Relaxed structures: Fm-3m ThN(100) on P6/mmm TaB2(0001)

3 cells of ThN(100) on 5 of TaB2(0001), with [001] along [1-100]; the film is strained by +3.4% and −0.5% in the plane and −0.7% along its normal. The learned potential PET-MAD placed the film on the substrate, for up to three pairs of terminations. DFT then relaxed up to 6 Å on each side of the interface, with the rest of the substrate held and the rest of the film rigid, and the same atoms of each slab alone.

The strained slab of Fm-3m ThN(100) alone (15 N and 15 Th atoms), relaxed in r2SCAN+rVV10:
30
Lattice="0 5.3381 0 -7.7049 -2.6691 0 0 0 23.04" pbc="T T F"
Th -7.145 -0.06 6.496
N -4.576 -0.126 6.469
Th -2.011 -0.02 6.501
N -2.009 2.549 6.472
Th -4.573 2.651 6.501
N -7.144 2.765 6.474
N -7.146 -0.052 8.89
N -2.007 -0.021 8.892
N -4.578 2.649 8.889
Th -4.577 -0.025 9.012
Th -7.145 2.616 9.012
Th -2.008 2.644 9.012
Th -7.145 -0.033 11.522
N -4.577 -0.033 11.522
Th -2.008 -0.033 11.522
N -7.145 2.636 11.522
Th -4.577 2.636 11.522
N -2.008 2.636 11.522
Th -4.574 -0.035 14.003
Th -7.142 2.633 14.003
Th -2.006 2.634 14.003
N -7.144 -0.035 14.147
N -2.007 -0.035 14.147
N -4.575 2.634 14.147
N -4.575 -0.032 16.431
N -7.143 2.637 16.431
N -2.007 2.637 16.431
Th -7.141 -0.039 16.497
Th -2.004 -0.039 16.497
Th -4.572 2.63 16.497

The interface (40 B, 15 N, 20 Ta and 15 Th atoms), relaxed in r2SCAN+rVV10:
90
Lattice="0 5.3381 0 -7.7049 -2.6691 0 0 0 38.4" pbc="T T F"
B -6.163 -1.782 7.151
B -7.703 -0.891 7.152
B -4.621 -0.891 7.152
B -7.704 0.887 7.151
B -4.622 0.887 7.151
B -1.54 0.887 7.151
B -6.162 1.778 7.152
B -3.08 1.778 7.152
B -3.081 3.556 7.151
B -1.539 4.447 7.152
Ta -6.164 -0.002 8.78
Ta -3.082 -0.002 8.78
Ta -4.623 2.667 8.78
Ta -1.541 2.667 8.78
Ta 0 5.336 8.78
B -6.165 -1.78 10.416
B -4.623 -0.89 10.416
B -4.624 0.89 10.416
B -1.542 0.89 10.416
B -6.164 1.779 10.416
B -3.082 1.779 10.416
B 0 1.779 10.416
B -3.083 3.559 10.416
B -0.001 3.559 10.416
B -1.541 4.448 10.416
Ta -6.164 0 12.057
Ta -3.082 0 12.057
Ta 0 0 12.057
Ta -4.623 2.669 12.057
Ta -1.541 2.669 12.057
B -6.164 -1.779 13.713
B -4.623 -0.89 13.713
B -4.623 0.89 13.713
B -1.541 0.89 13.713
B -6.164 1.779 13.713
B -3.082 1.779 13.713
B 0 1.779 13.713
B -3.082 3.559 13.713
B 0 3.559 13.713
B -1.541 4.448 13.713
Ta -4.623 2.669 15.339
Ta -6.172 -0.003 15.355
Ta -3.073 0.001 15.355
Ta -0.014 0.002 15.35
Ta -1.527 2.667 15.35
B -4.62 -0.898 16.948
B -4.623 0.896 16.946
B -6.221 -1.784 17.002
B -6.221 1.783 17.004
B -3.022 1.785 17.005
B -3.026 3.556 17.003
B -1.508 0.891 17.131
B -0.032 1.782 17.129
B -0.035 3.56 17.131
B -1.507 4.451 17.131
Ta -4.622 2.665 18.368
Ta -6.111 0 18.481
Ta -3.134 0 18.483
Ta -7.542 2.681 18.987
Ta -1.701 2.685 18.99
N -7.235 2.698 21.212
N -1.999 2.703 21.21
Th -4.617 2.748 21.267
Th -7.182 0.023 21.378
Th -2.052 0.021 21.379
N -4.613 -0.107 21.64
N -4.615 2.694 23.775
N -7.177 0.027 23.903
Th -4.615 0.045 23.938
N -2.053 0.017 23.904
Th -7.195 2.695 23.884
Th -2.036 2.683 23.883
Th -7.183 0.019 26.437
N -4.615 0.019 26.437
Th -2.046 0.019 26.437
N -7.183 2.688 26.437
Th -4.615 2.688 26.437
N -2.046 2.688 26.437
Th -4.612 0.016 28.918
Th -7.18 2.685 28.918
Th -2.044 2.685 28.918
N -7.182 0.016 29.062
N -2.045 0.016 29.062
N -4.614 2.685 29.062
N -4.613 0.019 31.346
N -7.181 2.688 31.346
N -2.045 2.688 31.346
Th -7.179 0.013 31.411
Th -2.042 0.013 31.411
Th -4.611 2.682 31.411
